Relaxed surfaces of BeCdTe2 (Pna21)

Miller indices refer to the conventional cell with roughly a = 7.3 Å, b = 8.7 Å, c = 7.0 Å. A slab's termination, or an adsorbate's site, needn't be the most stable one. Unless it was free, the lattice is the bulk crystal's, which may come from another functional.

A (010) slab (8 Be, 8 Cd and 16 Te atoms), relaxed in r2SCAN+rVV10:
32
Lattice="7.046 0 0 0 7.3267 0 0 0 29.8377" pbc="T T F"
Te 6.403 6.64 7.019
Te 2.409 3.987 7.429
Be 0.185 4.636 7.928
Cd 3.81 6.316 7.879
Te 5.923 3.208 9.323
Cd 7.011 0.588 9.443
Be 3.429 3.168 9.479
Te 2.767 0.793 9.758
Te 2.756 4.444 11.477
Cd 6.995 4.279 11.721
Be 3.466 6.795 11.703
Te 5.929 6.888 11.861
Te 2.4 0.428 13.666
Be 6.993 0.521 13.84
Cd 3.48 3.024 13.802
Te 6.282 2.865 14.051
Te 6.282 6.528 15.787
Be 6.993 4.184 15.998
Cd 3.48 6.688 16.036
Te 2.4 4.092 16.171
Te 5.929 3.225 17.977
Cd 6.995 0.615 18.117
Be 3.466 3.132 18.135
Te 2.756 0.781 18.361
Te 2.767 4.456 20.079
Cd 7.011 4.252 20.395
Be 3.429 6.832 20.359
Te 5.923 6.871 20.514
Be 0.185 0.973 21.91
Cd 3.81 2.653 21.958
Te 2.409 0.324 22.408
Te 6.403 2.977 22.819

A (010) slab (8 Be, 8 Cd and 16 Te atoms), relaxed in r2SCAN+rVV10:
32
Lattice="7.046 0 0 0 7.3267 0 0 0 29.8372" pbc="T T F"
Te 5.935 3.352 7.022
Te 2.895 0.677 7.413
Cd 0.229 1.117 7.889
Be 3.821 2.81 7.91
Te 2.753 4.434 9.317
Cd 6.959 4.268 9.469
Be 3.466 6.816 9.464
Te 5.924 6.875 9.762
Te 2.392 0.425 11.466
Be 6.981 0.533 11.727
Cd 3.465 3.02 11.682
Te 6.28 2.893 11.871
Te 6.286 6.552 13.67
Be 6.983 4.204 13.826
Cd 3.479 6.69 13.83
Te 2.389 4.1 14.044
Te 5.912 3.227 15.794
Cd 7.002 0.637 16.007
Be 3.46 3.123 16.011
Te 2.763 0.775 16.167
Te 2.757 4.434 17.966
Be 3.458 6.794 18.111
Cd 6.988 4.306 18.155
Te 5.915 6.902 18.371
Te 2.401 0.452 20.075
Be 6.989 0.511 20.373
Cd 3.436 3.058 20.369
Te 6.276 2.893 20.52
Be 0.297 4.517 21.927
Cd 3.752 6.21 21.948
Te 6.418 6.649 22.424
Te 2.412 3.975 22.816

A (100) slab (8 Be, 8 Cd and 16 Te atoms), relaxed in r2SCAN+rVV10:
32
Lattice="7.046 0 0 0 8.608 0 0 0 26.9269" pbc="T T F"
Te 6.473 7.349 7.024
Te 5.982 3.433 7.335
Cd 3.914 7.522 7.886
Be 3.788 3.3 8.072
Te 2.405 5.213 8.327
Be 6.919 5.408 8.433
Cd 6.899 1.073 8.527
Te 2.725 1.284 8.788
Te 6.281 5.554 10.826
Cd 3.471 5.34 10.989
Be 3.453 1.061 11.136
Te 5.905 0.87 11.184
Be 6.962 7.507 12.145
Te 2.375 7.697 12.074
Cd 6.986 3.231 12.259
Te 2.744 3.019 12.425
Te 6.267 7.323 14.502
Cd 3.462 7.535 14.668
Be 3.439 3.203 14.782
Te 5.898 3.393 14.853
Te 2.382 5.174 15.743
Be 6.976 5.365 15.791
Cd 6.994 1.036 15.938
Te 2.758 1.25 16.101
Te 6.248 5.588 18.139
Cd 3.376 5.377 18.4
Be 3.396 1.104 18.494
Te 5.928 0.909 18.6
Be 0.265 7.604 18.854
Cd 0.391 3.218 19.041
Te 2.458 7.737 19.591
Te 2.95 3.045 19.903

A (320) slab (20 Be, 20 Cd and 40 Te atoms), relaxed in r2SCAN+rVV10:
80
Lattice="7.046 0 0 0 29.6917 0 0 0 23.3765" pbc="T T F"
Te 6.373 26.617 7.021
Te 2.394 29.224 7.012
Te 2.383 6.529 7.242
Te 6.344 18.767 7.221
Te 5.897 4.477 7.346
Te 2.836 22.066 7.306
Te 5.9 11.461 7.542
Te 2.853 14.188 7.56
Cd 3.771 26.984 7.848
Be 0.274 28.612 7.845
Cd 3.785 19.536 7.869
Cd 0.286 21.236 7.894
Be 0.143 6.344 7.994
Be 3.657 4.743 8.078
Be 3.69 12.058 8.12
Cd 0.186 13.8 8.068
Te 2.366 10.464 9.284
Cd 3.435 0.508 9.42
Te 6.259 8.028 9.414
Te 2.386 17.642 9.407
Be 6.96 17.913 9.415
Te 6.276 0.315 9.513
Cd 6.959 3.086 9.529
Cd 3.432 7.839 9.496
Be 6.932 10.419 9.48
Be 3.435 22.875 9.521
Cd 6.981 25.435 9.489
Be 3.443 15.42 9.581
Te 5.904 15.695 9.624
Te 2.739 3.258 9.704
Te 5.913 22.817 9.707
Te 2.746 25.24 9.785
Te 6.269 19.221 11.406
Te 2.389 21.712 11.413
Be 6.965 21.586 11.534
Te 6.254 11.415 11.645
Cd 3.433 11.647 11.621
Cd 3.447 19.102 11.566
Te 2.39 28.753 11.628
Be 6.967 28.967 11.634
Te 2.731 14.406 11.731
Be 3.444 26.546 11.742
Te 5.913 26.76 11.748
Be 3.442 4.235 11.842
Cd 6.97 6.719 11.811
Cd 6.956 14.174 11.756
Te 5.912 4.109 11.964
Te 2.746 6.6 11.97
Te 6.269 0.581 13.591
Te 2.39 3.004 13.669
Te 6.262 22.563 13.672
Te 2.381 10.126 13.753
Be 6.966 10.401 13.795
Cd 3.436 22.735 13.848
Cd 3.458 0.386 13.887
Be 6.958 2.946 13.856
Be 3.409 15.402 13.897
Cd 6.955 17.982 13.881
Te 2.753 25.506 13.863
Be 3.437 7.908 13.962
Te 5.909 8.179 13.97
Te 2.735 17.793 13.963
Cd 6.958 25.313 13.957
Te 5.889 15.357 14.092
Cd 3.709 12.021 15.308
Be 0.167 13.763 15.256
Be 0.134 21.078 15.298
Be 3.666 19.477 15.382
Cd 3.809 4.585 15.482
Cd 0.261 6.285 15.508
Be 3.797 26.901 15.531
Cd 0.248 28.529 15.529
Te 6.376 11.633 15.816
Te 2.377 14.36 15.834
Te 2.374 21.344 16.031
Te 6.359 3.755 16.071
Te 5.906 19.292 16.135
Te 2.821 7.054 16.156
Te 5.917 26.289 16.365
Te 2.85 28.895 16.355

A (210) slab (16 Be, 16 Cd and 32 Te atoms), relaxed in r2SCAN+rVV10 with the first 24 atoms held:
64
Lattice="7.046 0 0 0 18.7101 0 0 0 27.1688" pbc="T T F"
Te 6.328 13.617 11.264
Cd 3.524 13.868 11.309
Cd 0.001 16.319 11.654
Te 2.805 16.569 11.699
Te 6.328 2.644 11.952
Cd 3.524 2.503 12.164
Te 2.437 5.099 12.226
Be 7.031 4.95 12.402
Be 3.508 9.923 13.096
Te 5.96 10.154 13.111
Te 2.437 12.112 13.222
Be 7.031 12.343 13.237
Be 3.508 17.316 13.932
Te 5.96 17.167 14.108
Cd 0.001 1.052 14.17
Te 2.805 0.912 14.381
Te 6.328 5.697 14.634
Cd 3.524 5.947 14.68
Cd 0.001 8.398 15.025
Te 2.805 8.649 15.07
Te 6.328 13.434 15.323
Cd 3.524 13.293 15.535
Te 2.437 15.889 15.597
Be 7.031 15.74 15.773
Te 5.979 14.141 7.211
Te 2.931 16.852 7.524
Te 6.418 2.729 7.74
Be 3.78 14.678 7.855
Cd 0.264 16.402 7.98
Te 2.906 5.965 8.2
Te 6.475 10.458 8.402
Cd 3.85 3.382 8.482
Cd 0.351 5.098 8.727
Te 2.429 12.963 8.811
Be 6.944 12.775 8.995
Cd 3.905 10.642 9.265
Be 3.514 17.829 9.68
Te 5.975 18.098 9.744
Te 2.458 1.341 9.817
Be 7.031 1.606 9.808
Be 3.503 6.488 10.497
Te 5.976 6.416 10.738
Cd 7.035 9.065 10.733
Te 2.798 8.802 11.032
Be 3.508 1.912 16.534
Te 5.974 2.232 16.502
Te 2.454 4.151 16.592
Be 7.04 4.446 16.653
Be 3.487 9.366 17.348
Te 5.967 9.287 17.498
Cd 7.023 11.916 17.633
Te 2.802 11.72 17.742
Cd 0.384 0.322 17.897
Te 6.276 16.484 17.991
Cd 3.41 16.794 18.113
Cd 3.783 5.834 18.369
Be 0.24 7.58 18.499
Te 2.958 0.8 18.617
Te 6.454 5.4 18.82
Te 2.451 8.1 19.144
Be 3.749 13.265 19.302
Be 0.232 14.844 19.413
Te 5.99 12.975 20.02
Te 2.47 15.063 20.128

A (110) slab (8 Be, 8 Cd and 16 Te atoms), relaxed in r2SCAN+rVV10 with the first 13 atoms held:
32
Lattice="7.046 0 0 0 11.3039 0 0 0 24.9312" pbc="T T F"
Te 6.328 5.65 10.505
Cd 3.524 5.902 10.474
Cd 0.001 1.078 11.447
Te 2.805 1.007 11.691
Be 3.508 9.975 11.949
Te 5.96 9.886 12.162
Te 2.437 4.797 12.824
Be 7.031 5.022 12.769
Te 5.96 2.894 13.302
Be 3.508 2.67 13.356
Te 2.437 9.11 13.964
Be 7.031 9.02 14.177
Te 6.328 6.685 14.435
Te 2.486 0.112 7.101
Te 5.991 9.372 7.567
Be 0.249 0.02 7.847
Be 3.749 9.791 8.219
Te 2.506 4.478 8.262
Te 6.289 1.957 8.843
Cd 3.394 1.951 9.045
Be 0.399 4.038 9.122
Cd 7.005 8.385 9.982
Te 2.796 8.612 10.065
Cd 3.505 6.591 14.739
Te 2.757 2.082 15.634
Cd 3.918 10.852 15.554
Cd 6.921 1.676 15.723
Te 6.478 10.247 16.226
Cd 0.326 5.317 16.654
Be 3.882 3.759 16.966
Te 2.924 5.874 17.388
Te 5.995 3.269 17.864

A (120) slab (12 Be, 12 Cd and 24 Te atoms), relaxed in r2SCAN+rVV10:
48
Lattice="7.046 0 0 0 16.9948 0 0 0 23.5564" pbc="T T F"
Te 2.422 16.946 6.97
Te 2.905 4.538 7.163
Te 2.441 12.436 7.35
Te 2.93 8.511 7.514
Be 0.356 16.864 8.008
Cd 0.377 4.196 8.059
Cd 0.3 8.538 8.107
Be 0.248 12.72 8.056
Te 6.241 14.822 8.437
Cd 3.354 2.106 8.501
Cd 3.335 14.805 8.534
Te 5.894 10.859 8.555
Be 3.388 6.406 8.664
Be 3.37 10.616 8.677
Te 6.223 1.803 8.821
Te 5.89 6.34 8.979
Te 2.365 6.254 10.905
Te 2.732 10.785 11.053
Te 2.377 1.802 11.17
Be 6.96 1.99 11.183
Be 6.954 6.212 11.19
Cd 6.967 10.559 11.193
Cd 6.978 14.849 11.215
Te 2.748 14.852 11.332
Te 6.271 4.1 12.224
Cd 3.455 4.103 12.341
Te 5.9 0.155 12.386
Cd 3.444 8.393 12.364
Be 3.431 12.741 12.366
Be 3.437 16.963 12.373
Te 6.255 8.167 12.503
Te 5.888 12.699 12.652
Te 2.367 12.612 14.577
Te 2.7 0.154 14.735
Be 6.893 8.336 14.88
Be 6.911 12.546 14.892
Cd 6.858 4.147 15.022
Te 2.371 8.093 15.001
Te 2.718 4.131 15.119
Cd 6.877 16.846 15.056
Cd 3.823 10.414 15.45
Be 3.879 2.088 15.548
Be 3.771 6.232 15.5
Cd 3.9 14.757 15.498
Te 6.453 10.442 16.043
Te 5.964 6.516 16.206
Te 6.428 14.414 16.393
Te 5.945 2.007 16.586

A (210) slab (32 Be, 32 Cd and 64 Te atoms), relaxed in r2SCAN+rVV10:
128
Lattice="7.046 0 0 0 37.4203 0 0 0 28.0041" pbc="T T F"
Te 5.932 33.829 7.05
Te 2.408 35.901 7.155
Be 3.697 34.04 7.78
Be 0.17 35.619 7.887
Te 5.929 3.368 7.988
Te 5.92 22.063 8.029
Te 2.884 6.079 8.325
Te 2.868 24.769 8.344
Te 6.422 29.385 8.541
Be 3.722 3.896 8.643
Te 6.374 10.672 8.572
Be 3.719 22.591 8.669
Cd 0.216 5.629 8.784
Cd 0.198 24.328 8.802
Te 2.857 13.903 9.046
Cd 6.886 32.095 9.051
Te 6.405 18.362 9.232
Te 2.699 32.413 9.22
Cd 3.806 11.321 9.317
Cd 3.855 29.868 9.288
Cd 3.461 36.982 9.521
Te 6.285 37.152 9.465
Te 2.4 2.186 9.64
Cd 0.303 13.035 9.581
Te 2.366 20.862 9.601
Be 6.965 2.095 9.779
Be 6.885 20.682 9.8
Cd 3.84 18.549 10.119
Be 3.476 7.056 10.479
Be 3.462 25.745 10.494
Te 5.937 7.314 10.567
Te 2.417 9.274 10.642
Be 6.988 9.538 10.632
Te 5.92 26.041 10.559
Be 6.978 28.277 10.623
Te 2.397 27.957 10.68
Be 3.453 14.411 11.344
Be 3.441 33.159 11.455
Te 5.925 14.344 11.598
Cd 6.982 16.99 11.571
Te 5.898 32.999 11.568
Cd 6.99 35.582 11.712
Te 2.751 35.473 11.843
Te 2.739 16.715 11.903
Te 6.276 2.836 12.038
Cd 3.465 3.069 12.125
Te 6.258 21.517 12.063
Cd 3.443 21.776 12.101
Cd 6.999 5.541 12.5
Te 2.765 5.79 12.485
Cd 6.969 24.234 12.471
Te 2.739 24.481 12.497
Te 6.281 10.583 12.776
Te 6.267 29.294 12.77
Cd 3.468 10.395 13.016
Cd 3.459 29.119 13.035
Te 2.394 13.011 13.064
Te 2.367 31.723 13.098
Be 6.976 12.896 13.271
Be 6.954 31.599 13.259
Be 3.431 36.555 13.941
Te 2.38 1.334 14.046
Be 6.973 1.576 14.023
Be 3.45 17.821 13.981
Te 5.903 18.063 13.958
Te 2.366 20.017 14.021
Te 5.889 36.801 13.983
Be 6.954 20.262 14.064
Be 3.453 6.501 14.733
Be 3.431 25.218 14.745
Te 5.917 6.386 14.94
Te 5.89 25.094 14.906
Cd 6.991 9.002 14.988
Cd 6.982 27.699 14.969
Te 2.758 8.814 15.228
Te 2.744 27.523 15.234
Te 6.288 13.607 15.519
Cd 3.476 13.856 15.504
Te 6.262 32.336 15.507
Cd 3.446 32.583 15.533
Cd 6.988 16.328 15.879
Cd 6.966 35.041 15.903
Te 2.735 35.3 15.941
Te 2.753 16.561 15.966
Te 6.262 2.682 16.101
Te 6.274 21.344 16.161
Cd 3.467 21.236 16.292
Cd 3.459 2.406 16.433
Te 2.402 5.053 16.406
Te 2.375 23.818 16.436
Be 6.964 23.658 16.55
Be 6.976 4.986 16.66
Te 5.92 28.86 17.324
Be 3.465 9.859 17.372
Te 5.94 10.123 17.362
Te 2.414 12.083 17.437
Be 3.455 28.54 17.381
Te 2.397 30.776 17.445
Be 6.999 12.341 17.525
Be 6.985 31.072 17.51
Cd 0.317 0.848 17.885
Be 3.442 17.302 18.225
Be 3.362 36.135 18.204
Cd 3.826 6.362 18.423
Te 5.923 17.21 18.364
Te 5.889 35.955 18.403
Te 2.762 19.665 18.54
Cd 6.984 19.835 18.483
Cd 0.283 8.076 18.687
Cd 0.332 26.949 18.716
Te 2.882 1.035 18.773
Te 6.222 24.404 18.784
Te 6.38 5.494 18.958
Cd 3.363 24.722 18.953
Cd 3.739 13.768 19.22
Cd 3.721 32.489 19.202
Be 0.196 34.226 19.335
Te 2.851 8.725 19.432
Be 0.199 15.501 19.361
Te 2.899 27.432 19.463
Te 6.407 13.318 19.679
Te 6.391 32.048 19.66
Te 2.406 16.029 20.016
Te 2.397 34.755 19.975
Be 3.693 21.199 20.118
Be 0.174 22.777 20.224
Te 5.931 20.917 20.849
Te 2.409 22.988 20.954

A (110) slab (16 Be, 16 Cd and 32 Te atoms), relaxed in r2SCAN+rVV10:
64
Lattice="7.046 0 0 0 22.6078 0 0 0 26.0032" pbc="T T F"
Te 2.853 20.03 7.018
Te 6.345 16.781 7.54
Cd 0.324 19.313 7.777
Cd 3.786 17.653 8.061
Te 2.915 1.073 8.633
Te 2.857 12.383 8.672
Be 3.38 21.324 9.031
Cd 0.286 0.91 9.204
Te 5.898 9.691 9.187
Cd 0.191 12.083 9.25
Te 5.887 21.159 9.288
Be 3.689 10.4 9.637
Te 2.404 4.795 9.707
Be 6.961 16.339 9.85
Te 2.39 16.102 9.941
Be 3.345 2.664 10.441
Te 5.876 2.937 10.414
Be 3.445 13.941 10.453
Te 5.907 14.208 10.466
Be 0.229 4.86 10.552
Te 2.371 9.059 11.095
Te 2.363 20.417 11.086
Be 6.933 9.034 11.287
Be 6.95 20.32 11.341
Cd 3.461 6.481 11.627
Te 6.253 17.978 11.58
Te 6.286 6.686 11.701
Cd 3.437 17.918 11.84
Cd 6.957 1.813 12.808
Te 2.725 2.052 12.757
Cd 6.96 13.094 12.845
Te 2.729 13.339 12.753
Te 6.248 10.389 13.246
Cd 3.434 10.628 13.195
Cd 3.437 21.954 13.159
Te 6.252 21.71 13.25
Cd 6.96 17.13 14.163
Te 2.763 5.755 14.302
Cd 6.984 5.96 14.376
Te 2.73 17.07 14.424
Be 3.41 3.406 14.717
Be 3.427 14.728 14.663
Te 5.894 3.382 14.908
Te 5.886 14.631 14.917
Be 3.752 7.58 15.451
Te 2.384 20.841 15.538
Te 2.353 9.504 15.589
Be 6.868 9.777 15.562
Be 6.968 21.108 15.55
Te 5.913 18.946 16.062
Be 3.438 18.709 16.153
Te 5.927 7.645 16.296
Be 0.166 2.04 16.366
Te 2.364 13.889 16.715
Cd 3.714 0.358 16.753
Te 2.375 2.749 16.816
Cd 3.809 11.53 16.799
Be 6.903 13.724 16.972
Te 6.38 0.058 17.331
Te 6.438 11.368 17.37
Cd 0.263 17.395 17.943
Cd 3.847 15.735 18.226
Te 2.822 18.268 18.463
Te 6.376 15.019 18.985
